Relaxed structures from a DFT study of atomic F adsorbed on fluorinated monoclinic ZrO2(001), with 7.5 bridging F per nm²

They can include metastable forms and reference structures, such as a clean host or a free molecule. Learned potentials proposed many of the starting structures, and made any amorphous part.

A slab (F17O56Zr32, net moment 1 μB), relaxed in r2SCAN+rVV10 with the first 28 atoms held:
105
Lattice="10.2553 0 0 0 10.4642 0 0 0 27" pbc="T T F"
F 4.083 1.177 5
F 9.21 1.177 5.001
F 4.082 6.41 5.001
F 9.21 6.41 5
O 4.286 3.775 5.25
O 9.414 3.775 5.249
O 4.287 9.007 5.25
O 9.413 9.007 5.25
F 1.43 0.992 5.605
F 6.557 0.99 5.606
F 1.429 6.222 5.605
F 6.558 6.223 5.606
Zr 3.063 4.962 6.159
Zr 8.192 4.962 6.159
Zr 3.063 10.194 6.159
Zr 8.191 10.194 6.16
Zr 0.015 2.413 6.381
Zr 5.142 2.413 6.381
Zr 0.015 7.645 6.381
Zr 5.143 7.645 6.382
O 1.687 3.578 6.772
O 6.816 3.578 6.772
O 1.687 8.81 6.772
O 6.815 8.811 6.773
O 3.662 1.249 7.48
O 8.789 1.249 7.48
O 3.662 6.481 7.479
O 8.79 6.48 7.48
O 4.067 3.92 7.799
O 9.204 3.919 7.796
O 4.072 9.149 7.79
O 9.199 9.151 7.793
O 0.89 1.601 8.275
O 6.022 1.599 8.275
O 0.897 6.828 8.281
O 6.017 6.83 8.278
Zr 2.485 2.808 8.707
Zr 7.623 2.8 8.701
Zr 2.498 8.033 8.705
Zr 7.62 8.03 8.695
Zr 4.768 0.228 9.128
Zr 9.886 0.231 9.129
Zr 4.763 5.46 9.138
Zr 9.91 5.454 9.141
O 1.295 4.244 9.521
O 6.416 4.246 9.485
O 1.28 9.474 9.487
O 6.411 9.472 9.489
O 3.19 1.335 10.083
O 8.322 1.332 10.086
O 3.191 6.563 10.118
O 8.331 6.564 10.086
O 3.657 3.89 10.401
O 8.786 3.881 10.387
O 3.651 9.109 10.37
O 8.77 9.114 10.38
O 0.44 0.982 10.969
O 5.549 0.963 10.982
O 0.439 6.203 11.002
O 5.566 6.198 10.979
Zr 7.214 4.973 11.338
Zr 2.105 10.247 11.305
Zr 7.197 10.214 11.341
Zr 2.111 4.995 11.397
Zr 9.444 7.638 11.746
Zr 4.348 2.436 11.781
Zr 9.491 2.419 11.774
Zr 4.348 7.628 11.789
O 0.862 3.595 12.193
O 5.999 3.565 12.16
O 5.951 8.835 12.186
O 0.804 8.87 12.168
O 2.771 1.308 12.685
O 7.901 1.289 12.683
O 7.889 6.517 12.686
O 2.741 6.56 12.785
O 3.18 9.233 12.936
O 3.235 3.974 13.018
O 8.339 3.962 12.98
O 8.315 9.185 12.983
O 5.15 1.626 13.708
O 0.011 1.661 13.711
O 5.132 6.882 13.671
O 10.254 6.903 13.691
Zr 1.63 8.117 13.966
Zr 1.734 2.776 14.077
Zr 6.847 2.77 14.069
Zr 6.826 8.006 14.096
Zr 3.797 0.24 14.315
Zr 8.893 0.261 14.319
Zr 8.909 5.476 14.327
Zr 3.836 5.524 14.527
F 0.323 4.246 14.812
F 5.448 4.175 14.767
F 0.332 9.532 14.836
F 5.444 9.462 14.847
O 2.534 1.355 15.233
O 7.67 1.423 15.245
O 7.685 6.657 15.236
O 2.084 6.533 15.277
F 2.831 9.062 15.395
F 2.759 3.962 15.488
F 7.912 4.01 15.454
F 7.925 9.245 15.462
F 4.374 6.224 16.233

A slab (F17O56Zr32, net moment 1 μB), relaxed in r2SCAN+rVV10 with the first 28 atoms held:
105
Lattice="10.2553 0 0 0 10.4642 0 0 0 27" pbc="T T F"
F 4.083 1.177 5
F 9.21 1.177 5.001
F 4.082 6.41 5.001
F 9.21 6.41 5
O 4.286 3.775 5.25
O 9.414 3.775 5.249
O 4.287 9.007 5.25
O 9.413 9.007 5.25
F 1.43 0.992 5.605
F 6.557 0.99 5.606
F 1.429 6.222 5.605
F 6.558 6.223 5.606
Zr 3.063 4.962 6.159
Zr 8.192 4.962 6.159
Zr 3.063 10.194 6.159
Zr 8.191 10.194 6.16
Zr 0.015 2.413 6.381
Zr 5.142 2.413 6.381
Zr 0.015 7.645 6.381
Zr 5.143 7.645 6.382
O 1.687 3.578 6.772
O 6.816 3.578 6.772
O 1.687 8.81 6.772
O 6.815 8.811 6.773
O 3.662 1.249 7.48
O 8.789 1.249 7.48
O 3.662 6.481 7.479
O 8.79 6.48 7.48
O 4.075 3.927 7.79
O 9.204 3.921 7.798
O 4.069 9.142 7.789
O 9.207 9.153 7.792
O 0.895 1.601 8.277
O 6.002 1.636 8.315
O 0.886 6.83 8.284
O 6 6.867 8.304
Zr 2.496 2.808 8.695
Zr 7.616 2.827 8.72
Zr 2.486 8.026 8.701
Zr 7.637 8.023 8.7
Zr 4.781 0.199 9.117
Zr 9.891 0.237 9.127
Zr 4.771 5.462 9.136
Zr 9.888 5.452 9.152
O 1.295 4.248 9.503
O 6.465 4.34 9.452
O 1.282 9.474 9.498
O 6.459 9.488 9.46
O 3.197 1.325 10.076
O 8.323 1.339 10.085
O 3.191 6.569 10.096
O 8.325 6.567 10.106
O 3.667 3.875 10.359
O 8.797 3.898 10.397
O 3.649 9.103 10.373
O 8.808 9.108 10.392
O 5.496 0.804 11.002
O 0.433 0.974 10.985
O 0.453 6.208 11.003
O 5.502 6.147 11.07
Zr 2.134 5.008 11.342
Zr 2.092 10.243 11.324
Zr 7.238 10.22 11.337
Zr 7.177 4.973 11.407
Zr 4.37 2.371 11.706
Zr 9.48 2.447 11.77
Zr 4.347 7.693 11.79
Zr 9.481 7.651 11.758
O 6.162 3.259 11.882
O 0.901 3.624 12.195
O 0.881 8.797 12.205
O 6.034 8.767 12.151
O 2.742 1.311 12.689
O 7.943 1.279 12.672
O 2.801 6.506 12.745
O 7.971 6.565 12.701
O 3.357 3.953 12.956
O 8.383 3.952 12.99
O 3.208 9.246 12.953
O 8.359 9.22 13.001
F 6.115 5.011 13.501
O 5.142 1.652 13.642
O 0.058 1.68 13.708
O 0.108 6.843 13.817
O 4.997 7.167 13.865
Zr 6.778 2.845 14.043
Zr 1.728 8.033 14.008
Zr 1.697 2.864 14.064
Zr 6.839 8.115 14.116
Zr 3.767 0.328 14.313
Zr 8.92 0.325 14.317
Zr 4.1 5.37 14.283
Zr 8.856 5.512 14.344
F 0.354 9.501 14.772
F 5.48 9.644 14.821
F 0.165 4.17 14.876
O 7.706 1.555 15.198
F 5.124 3.808 15.241
O 2.616 1.581 15.255
F 2.56 4.379 15.319
O 7.679 6.772 15.257
O 2.895 6.727 15.371
F 2.788 9.23 15.418
F 7.737 4.142 15.458
F 7.914 9.359 15.488
